Relaxed surfaces of ZnLi2MgTi12N16 (P4/mmm)

Miller indices refer to the conventional cell with roughly a = 5.9 Å, c = 8.4 Å. A slab's termination, or an adsorbate's site, needn't be the most stable one. Unless it was free, the lattice is the bulk crystal's, which may come from another functional.

A (001) slab (4 Li, 2 Mg, 32 N, 24 Ti and 2 Zn atoms), relaxed in r2SCAN with the first 32 atoms held:
64
Lattice="5.9469 0 0 0 5.9469 0 0 0 29.4262" pbc="T T F"
N 0 0 11.538
N 2.973 0 11.562
Ti 1.487 1.487 11.557
Ti 4.46 1.487 11.557
N 0 2.973 11.562
N 2.973 2.973 11.551
Ti 1.487 4.46 11.557
Ti 4.46 4.46 11.557
Zn 0 0 13.663
Ti 2.973 0 13.663
N 1.499 1.499 13.663
N 4.447 1.499 13.663
Ti 0 2.973 13.663
Li 2.973 2.973 13.663
N 1.499 4.447 13.663
N 4.447 4.447 13.663
N 0 0 15.787
N 2.973 0 15.763
Ti 1.487 1.487 15.769
Ti 4.46 1.487 15.769
N 0 2.973 15.763
N 2.973 2.973 15.775
Ti 1.487 4.46 15.769
Ti 4.46 4.46 15.769
Li 0 0 17.87
Ti 2.973 0 17.87
N 1.491 1.491 17.87
N 4.456 1.491 17.87
Ti 0 2.973 17.87
Mg 2.973 2.973 17.87
N 1.491 4.456 17.87
N 4.456 4.456 17.87
N 0 0 7.207
N 2.973 0 7.317
N 0 2.973 7.317
N 2.973 2.973 7.251
Ti 1.474 1.474 7.477
Ti 4.473 1.474 7.477
Ti 1.474 4.473 7.477
Ti 4.473 4.473 7.477
N 1.488 1.488 9.406
N 4.459 1.488 9.406
N 1.488 4.459 9.406
N 4.459 4.459 9.406
Li 0 0 9.478
Ti 2.973 0 9.472
Ti 0 2.973 9.472
Mg 2.973 2.973 9.455
N 0 0 19.934
N 2.973 0 20.028
Ti 1.482 1.482 19.998
Ti 4.465 1.482 19.998
N 0 2.973 20.028
N 2.973 2.973 19.956
Ti 1.482 4.465 19.998
Ti 4.465 4.465 19.998
Ti 2.973 0 22.006
N 1.481 1.481 22.041
N 4.466 1.481 22.041
Ti 0 2.973 22.006
N 1.481 4.466 22.041
N 4.466 4.466 22.041
Li 2.973 2.973 22.107
Zn 0 0 22.185

A (001) slab (4 Li, 2 Mg, 32 N, 24 Ti and 2 Zn atoms), relaxed in r2SCAN with the first 32 atoms held:
64
Lattice="5.9469 0 0 0 5.9469 0 0 0 29.4444" pbc="T T F"
Zn 0 0 11.557
Ti 2.973 0 11.557
N 1.499 1.499 11.557
N 4.447 1.499 11.557
Ti 0 2.973 11.557
Li 2.973 2.973 11.557
N 1.499 4.447 11.557
N 4.447 4.447 11.557
N 0 0 13.681
N 2.973 0 13.657
Ti 1.487 1.487 13.663
Ti 4.46 1.487 13.663
N 0 2.973 13.657
N 2.973 2.973 13.669
Ti 1.487 4.46 13.663
Ti 4.46 4.46 13.663
Li 0 0 15.763
Ti 2.973 0 15.763
N 1.491 1.491 15.763
N 4.456 1.491 15.763
Ti 0 2.973 15.763
Mg 2.973 2.973 15.763
N 1.491 4.456 15.763
N 4.456 4.456 15.763
N 0 0 17.846
N 2.973 0 17.87
Ti 1.487 1.487 17.864
Ti 4.46 1.487 17.864
N 0 2.973 17.87
N 2.973 2.973 17.858
Ti 1.487 4.46 17.864
Ti 4.46 4.46 17.864
Li 0 0 7.321
Mg 2.973 2.973 7.267
Ti 2.973 0 7.426
N 1.497 1.497 7.388
N 4.45 1.497 7.388
Ti 0 2.973 7.426
N 1.497 4.45 7.388
N 4.45 4.45 7.388
N 2.973 0 9.404
Ti 1.49 1.49 9.421
Ti 4.457 1.49 9.421
N 0 2.973 9.404
Ti 1.49 4.457 9.421
Ti 4.457 4.457 9.421
N 0 0 9.454
N 2.973 2.973 9.461
Li 2.973 2.973 19.94
Zn 0 0 19.971
Ti 2.973 0 19.953
N 1.5 1.5 20.021
N 4.447 1.5 20.021
Ti 0 2.973 19.953
N 1.5 4.447 20.021
N 4.447 4.447 20.021
Ti 1.498 1.498 21.949
Ti 4.449 1.498 21.949
Ti 1.498 4.449 21.949
Ti 4.449 4.449 21.949
N 2.973 0 22.098
N 0 2.973 22.098
N 0 0 22.247
N 2.973 2.973 22.23
